Relaxed point defects in In5SnSb3Te (P1)

Each is one defect in a periodic cell, named by the atoms that it adds and removes. Nearby atoms may have rearranged, and its site needn't be the most stable one. Unless it was free, the lattice is the bulk crystal's, which may come from another functional.

One interstitial F atom (FIn25Sb15Sn5Te5, charge +1), loosely relaxed in HSE06:
51
Lattice="-6.5504 -7.3141 7.314 -9.8226 7.3315 -0.0043 -6.5497 -7.3588 -7.3199" pbc="T T T"
In -6.55 -7.357 -7.263
In -9.954 -4.315 -5.685
Sn -11.469 -6.574 -5.16
Sn -14.738 0.775 -5.174
In -9.892 -8.761 -4.464
In -13.158 -1.404 -4.47
Sb -14.74 -3.614 -3.712
Sb -8.176 -3.589 -3.643
In -13.191 -5.888 -3.089
In -6.628 -5.883 -3.095
In -9.878 1.454 -3.049
Sb -8.269 -8.031 -2.263
Sb -11.538 -0.686 -2.262
Sb -14.831 -8.001 -2.198
Sb -5.024 -0.766 -2.236
In -13.127 -10.14 -1.576
In -16.374 -2.82 -1.572
In -3.161 -2.787 -1.577
In -9.809 -2.766 -1.518
Te -4.862 -5.032 -0.894
Te -18.066 -5.061 -0.809
Te -11.501 -5.047 -0.828
Te -8.222 2.287 -0.789
Te -14.796 -12.35 -0.63
In -9.909 -7.344 -0.062
In -13.054 0.017 -0.002
In -6.543 0.013 0.041
In -16.387 -7.31 0.055
Sb -11.521 -9.515 0.649
Sb -14.707 -2.184 0.603
Sb -18.064 -9.483 0.679
Sb -8.221 -2.144 0.702
Sb -11.495 5.174 0.691
In -6.499 -4.273 1.364
In -13.173 -4.378 1.459
In -19.732 -4.344 1.482
In -9.91 2.991 1.507
Sn -7.848 -6.679 1.686
Sn -11.466 0.786 2.137
Sn -14.753 -6.532 2.159
In -13.165 -8.714 2.802
In -16.292 -1.49 2.816
In -9.828 -1.34 2.885
F -8.64 -5.848 3.442
Sb -17.975 -3.601 3.563
Sb -4.931 -3.61 3.613
Sb -11.538 -3.484 3.601
In -13.166 1.467 4.23
In -10.295 -5.639 4.816
Sb -14.856 -0.63 5.08
In -13.145 -2.731 5.793

One interstitial F atom (FIn25Sb15Sn5Te5, atomic moments summing to 0.6 μB), loosely relaxed in HSE06:
51
Lattice="-6.5504 -7.3141 7.314 -9.8226 7.3315 -0.0043 -6.5497 -7.3588 -7.3199" pbc="T T T"
In -9.936 -4.352 -5.832
Sn -11.468 -6.56 -5.166
Sn -14.794 0.731 -5.223
In -13.184 -1.423 -4.497
In -9.889 -8.734 -4.429
Sb -14.758 -3.646 -3.737
Sb -8.23 -3.626 -3.706
In -13.189 -5.91 -3.08
In -6.627 -5.871 -3.105
In -9.905 1.403 -3.083
Sb -11.597 -0.7 -2.263
Sb -14.851 -8.032 -2.239
Sb -8.249 -7.996 -2.202
Sb -5.043 -0.712 -2.243
In -13.13 -10.169 -1.583
In -16.396 -2.841 -1.605
In -9.86 -2.796 -1.57
In -3.258 -2.775 -1.547
Te -18.103 -5.074 -0.823
Te -11.493 -5.073 -0.792
Te -4.94 -5.047 -0.846
Te -8.257 2.261 -0.807
In -16.403 -7.325 0.018
In -13.105 0.007 0.022
In -6.553 0.027 0.035
In -9.785 -7.33 0.109
Sb -14.771 -2.201 0.591
Sb -8.27 -2.118 0.643
Sb -18.083 -9.496 0.653
Sb -11.517 -9.511 0.675
Sb -11.51 5.188 0.696
In -6.624 -4.261 1.398
In -19.782 -4.375 1.493
In -13.201 -4.359 1.476
In -9.947 2.969 1.477
Sn -14.756 -6.562 2.128
Sn -11.504 0.779 2.16
Sn -7.972 -6.476 2.404
In -13.183 -8.752 2.838
In -16.408 -1.551 2.774
In -9.898 -1.395 2.852
Sb -18.049 -3.661 3.611
Sb -11.521 -3.581 3.605
Sb -4.935 -3.573 3.589
F -6.771 -5.915 4.096
In -10.006 -5.856 4.24
In -13.248 1.462 4.226
Sb -14.89 -0.689 5.031
In -13.151 -2.763 5.758
Te -8.302 -5.025 6.532
In -6.598 -7.287 7.282

One interstitial F atom (FIn25Sb15Sn5Te5, charge -1), loosely relaxed in HSE06:
51
Lattice="-6.5504 -7.3141 7.314 -9.8226 7.3315 -0.0043 -6.5497 -7.3588 -7.3199" pbc="T T T"
In -6.618 -7.331 -7.27
Sb -11.536 -2.295 -6.497
In -9.927 -4.467 -5.755
Sn -11.526 -6.65 -5.17
Sn -14.774 0.752 -5.173
In -9.97 -8.841 -4.421
In -13.203 -1.428 -4.402
Sb -14.817 -3.63 -3.694
Sb -8.212 -3.611 -3.689
In -13.214 -5.886 -3.084
In -6.653 -5.878 -3.076
In -9.899 1.438 -3.074
Sb -14.815 -8.068 -2.272
Sb -5.069 -0.678 -2.267
Sb -8.336 -7.995 -2.249
Sb -11.575 -0.685 -2.212
In -13.076 -10.17 -1.599
In -9.852 -2.819 -1.537
In -3.326 -2.777 -1.535
In -16.41 -2.748 -1.539
Te -8.221 2.323 -0.851
Te -11.569 -5.052 -0.795
Te -4.999 -5.057 -0.79
Te -18.098 -4.927 -0.713
In -16.594 -7.433 -0.165
In -9.867 -7.314 0.029
In -13.109 0.034 0.05
In -6.613 0.045 -0.006
Sb -11.567 -9.473 0.678
Sb -8.229 -2.169 0.663
Sb -14.804 -2.13 0.679
Sb -11.564 5.186 0.698
In -9.915 2.997 1.421
In -13.284 -4.371 1.525
In -19.817 -4.306 1.548
In -6.638 -4.329 1.544
Sn -14.932 -6.568 1.992
Sn -8.242 -6.522 2.14
Sn -11.457 0.812 2.127
In -13.256 -8.653 2.81
In -16.512 -1.4 2.824
In -9.893 -1.388 2.831
Sb -18.07 -3.611 3.645
Sb -11.503 -3.592 3.583
Sb -4.866 -3.768 3.673
In -9.952 -5.859 4.236
In -13.011 1.222 4.395
Sb -14.968 -0.688 5.076
F -11.673 -0.507 5.424
In -12.946 -2.51 5.744
Te -8.285 -5.023 6.525
